Relaxed structures: Pnma GdScO3(100) on Pnma YScO3(001)

1 cell of GdScO3(100) on 1 of YScO3(001), with [001] along [100]; the film is strained by +4.8% and −0.3% in the plane and −1.4% along its normal. The learned potential PET-MAD placed the film on the substrate, for up to three pairs of terminations. DFT then relaxed up to 6 Å on each side of the interface, with the rest of the substrate held and the rest of the film rigid, and the same atoms of each slab alone.

The interface (14 Gd, 84 O, 28 Sc and 14 Y atoms), relaxed in r2SCAN+rVV10:
140
Lattice="5.7148 0 0 0 7.8883 0 0 0 50.4" pbc="T T F"
O 2.092 0.181 6.518
O 2.09 3.762 6.515
O 0.326 5.915 6.784
Y 3.076 1.974 7.255
Sc 0.224 3.983 7.299
Y 2.609 5.918 7.287
Sc 0.224 7.848 7.304
O 5.346 1.972 7.551
O 4.062 4.486 8.371
O 4.067 7.343 8.374
O 1.082 4.363 9.062
O 1.086 7.458 9.062
O 2.532 1.971 9.33
Y 5.357 5.912 9.84
Sc 2.9 3.961 10.006
Sc 2.902 7.87 10.007
Y 0.382 1.973 10.117
O 3.196 5.916 10.708
O 4.611 0.572 11.046
O 4.612 3.376 11.046
O 1.756 0.532 11.679
O 1.756 3.413 11.679
O 0.326 5.916 12.002
Y 3.221 1.972 12.602
Sc 0 0 12.704
Sc 0 3.944 12.704
Y 2.494 5.916 12.807
O 5.389 1.972 13.406
O 3.959 4.476 13.729
O 3.959 7.357 13.729
O 1.102 4.476 14.387
O 1.102 7.357 14.387
O 2.531 1.972 14.71
Y 5.351 5.916 15.31
Sc 2.857 0 15.413
Sc 2.857 3.944 15.413
Y 0.364 1.972 15.515
O 3.183 5.916 16.115
O 4.613 0.532 16.438
O 4.613 3.413 16.438
O 1.756 0.532 17.096
O 1.756 3.413 17.096
O 0.326 5.916 17.419
Y 3.221 1.972 18.018
Sc 0 0 18.121
Sc 0 3.944 18.121
Y 2.494 5.916 18.224
O 5.389 1.972 18.823
O 3.959 4.476 19.146
O 3.959 7.357 19.146
O 1.106 4.493 19.789
O 1.106 7.339 19.789
O 2.544 1.972 20.127
Y 5.346 5.916 20.715
Sc 2.842 3.948 20.821
Sc 2.842 7.885 20.821
Y 0.371 1.972 20.941
O 3.182 5.916 21.557
O 4.601 0.546 21.834
O 4.601 3.398 21.834
O 1.687 0.559 22.455
O 1.688 3.385 22.455
O 0.314 5.916 22.878
Y 3.274 1.972 23.333
Sc 5.7 3.962 23.541
Sc 5.7 7.871 23.541
Y 2.528 5.916 23.666
O 5.447 1.972 24.218
O 3.758 4.118 24.341
O 3.758 7.714 24.341
O 1.12 4.408 25.259
O 1.12 7.425 25.259
Sc 3.011 4.03 26.243
Sc 3.011 7.802 26.243
Gd 0.296 1.972 26.32
O 2.538 1.972 26.352
O 3.654 5.916 26.443
Gd 0.181 5.917 26.675
O 4.708 0.488 27.415
O 4.708 3.455 27.415
O 1.829 4.381 27.989
O 1.828 7.45 27.989
Gd 3.146 1.972 28.739
O 5.188 5.916 28.903
Sc 0.151 3.96 29.142
Sc 0.151 7.872 29.142
O 0.875 1.972 29.289
Gd 2.932 5.916 29.309
O 4.153 0.547 30.217
O 4.154 3.397 30.217
O 1.3 4.5 30.78
O 1.299 7.333 30.782
Gd 0.056 1.972 31.594
O 3.751 5.916 31.604
Sc 3.017 0.001 31.904
Sc 3.017 3.943 31.905
O 2.283 1.972 32.204
Gd 0.264 5.916 32.214
O 4.734 0.557 33.028
O 4.735 3.386 33.028
O 1.879 4.498 33.611
O 1.877 7.332 33.61
Gd 3.121 1.972 34.424
O 5.141 5.916 34.434
Sc 0.16 -0.001 34.734
Sc 0.16 3.944 34.733
O 0.894 1.972 35.034
Gd 2.913 5.916 35.044
O 4.159 0.558 35.858
O 4.156 3.387 35.857
O 1.3 4.5 36.439
O 1.299 7.333 36.441
Gd 0.056 1.972 37.253
O 3.751 5.916 37.263
Sc 3.017 0.001 37.563
Sc 3.017 3.943 37.563
O 2.283 1.972 37.862
Gd 0.264 5.916 37.873
O 4.734 0.557 38.687
O 4.735 3.386 38.687
O 1.837 4.481 39.224
O 1.839 7.354 39.227
Gd 3.086 1.972 40.032
O 5.165 5.918 40.176
Sc 0.173 0.025 40.384
Sc 0.172 3.92 40.384
Gd 2.842 5.914 40.711
O 0.888 1.974 40.756
O 4.051 3.478 41.345
O 4.06 0.475 41.352
O 1.385 4.479 42.051
O 1.385 7.358 42.054
O 3.585 5.918 42.914
Gd 0.325 1.969 43.037
Sc 3.247 0.12 43.113
Sc 3.248 3.824 43.112
Gd 0.027 5.917 43.184
O 2.428 1.973 43.536
O 5.091 0.148 43.918
O 5.092 3.792 43.912

The strained slab of Pnma GdScO3(100) alone (14 Gd, 42 O and 14 Sc atoms), relaxed in r2SCAN+rVV10:
70
Lattice="5.7148 0 0 0 7.8883 0 0 0 32" pbc="T T F"
O 0.965 4.096 6.783
O 0.966 7.743 6.77
O 3.605 5.916 7.194
Gd 0.301 1.972 7.525
Sc 2.797 4.065 7.594
Sc 2.795 7.766 7.59
Gd 0.024 5.925 7.712
O 2.494 1.971 7.756
O 4.634 0.492 8.669
O 4.634 3.443 8.674
O 1.927 7.416 9.339
O 1.945 4.393 9.354
Gd 3.167 1.976 10.007
O 5.15 5.913 10.007
Sc 0.13 3.968 10.344
Sc 0.127 7.86 10.346
O 0.835 1.968 10.483
Gd 2.932 5.915 10.694
O 4.18 0.519 11.504
O 4.186 3.42 11.508
O 1.291 4.499 12.051
O 1.29 7.332 12.053
Gd 0.046 1.971 12.865
O 3.742 5.915 12.876
Sc 3.008 -0.001 13.175
Sc 3.008 3.942 13.176
O 2.274 1.97 13.475
Gd 0.255 5.915 13.485
O 4.725 0.556 14.299
O 4.726 3.385 14.299
O 1.87 4.497 14.882
O 1.867 7.331 14.881
Gd 3.112 1.97 15.695
O 5.132 5.915 15.705
Sc 0.15 3.943 16.004
Sc 0.151 7.887 16.006
O 0.884 1.971 16.305
Gd 2.904 5.915 16.315
O 4.149 0.557 17.129
O 4.146 3.386 17.128
O 1.291 4.499 17.71
O 1.29 7.332 17.712
Gd 0.046 1.971 18.524
O 3.742 5.915 18.534
Sc 3.008 -0.001 18.834
Sc 3.008 3.942 18.834
O 2.274 1.97 19.134
Gd 0.255 5.915 19.144
O 4.725 0.556 19.958
O 4.726 3.385 19.958
O 1.828 4.48 20.495
O 1.83 7.353 20.498
Gd 3.077 1.971 21.303
O 5.155 5.917 21.447
Sc 0.164 0.024 21.655
Sc 0.162 3.918 21.655
O 0.879 1.972 22.027
Gd 2.832 5.913 21.982
O 4.051 0.474 22.623
O 4.042 3.477 22.616
O 1.376 4.478 23.322
O 1.375 7.356 23.325
O 3.576 5.917 24.185
Gd 0.316 1.968 24.308
Sc 3.238 0.119 24.384
Sc 3.238 3.823 24.383
Gd 0.018 5.916 24.455
O 2.418 1.972 24.807
O 5.082 0.147 25.189
O 5.083 3.791 25.183
